Relaxed crystal structures

ZrNbNi6 (Pmm2), relaxed in r2SCAN:
{"group": "Pmm2", "cell": {"a": 5.159, "b": 4.186, "c": 4.615}, "sites": [["Zr", "1a", 0, 0, 0.655], ["Nb", "1d", 0.5, 0.5, 0.3576], ["Ni", "1c", 0.5, 0, 0.691], ["Ni", "1b", 0, 0.5, 0.2932], ["Ni", "2e", 0.2535, 0, 0.1631], ["Ni", "2f", 0.2627, 0.5, 0.8509]]}

ZrNbNi6 (P-6m2), relaxed in PBEsol:
{"group": "P-6m2", "cell": {"a": 5.147, "c": 4.268}, "sites": [["Zr", "1a", 0, 0, 0], ["Nb", "1d", "1/3", "2/3", 0.5], ["Ni", "3j", 0.5044, 0.4956, 0], ["Ni", "3k", 0.8243, 0.1757, 0.5]]}

CeAgCd (P63/mmc), relaxed in r2SCAN:
{"group": "P6_3/mmc", "cell": {"a": 5.033, "c": 6.46}, "sites": [["Ce", "2a", 0, 0, 0], ["Ag", "2c", "1/3", "2/3", 0.25], ["Cd", "2d", "1/3", "2/3", 0.75]]}

PrAgCd (Pnma), no spin, relaxed in r2SCAN:
{"group": "Pnma", "cell": {"a": 7.159, "b": 4.905, "c": 8.444}, "sites": [["Pr", "4c", 0.0107, 0.25, 0.7184], ["Ag", "4c", 0.2771, 0.25, 0.4126], ["Cd", "4c", 0.201, 0.25, 0.0811]]}

Ti7Sn4 (R-3m), relaxed in r2SCAN:
{"group": "R-3m", "cell": {"a": 5.735, "c": 22.25}, "sites": [["Ti", "3a", 0, 0, 0], ["Ti", "18h", 0.1625, 0.8375, 0.4402], ["Sn", "6c", 0, 0, 0.1226], ["Sn", "6c", 0, 0, 0.332]]}

Ti7Sn4 (P63/mmc), relaxed in r2SCAN:
{"group": "P6_3/mmc", "cell": {"a": 9.204, "c": 5.723}, "sites": [["Ti", "2a", 0, 0, 0], ["Ti", "6g", 0.5, 0, 0], ["Ti", "6h", 0.8411, 0.6822, 0.25], ["Sn", "6h", 0.1865, 0.373, 0.25], ["Sn", "2d", "1/3", "2/3", 0.75]]}

Hf5IrAl2 (I4/mcm), relaxed in r2SCAN:
{"group": "I4/mcm", "cell": {"a": 10.856, "c": 5.421}, "sites": [["Hf", "4b", 0, 0.5, 0.25], ["Hf", "16k", 0.0763, 0.21, 0], ["Ir", "4a", 0, 0, 0.25], ["Al", "8h", 0.1625, 0.6625, 0]]}
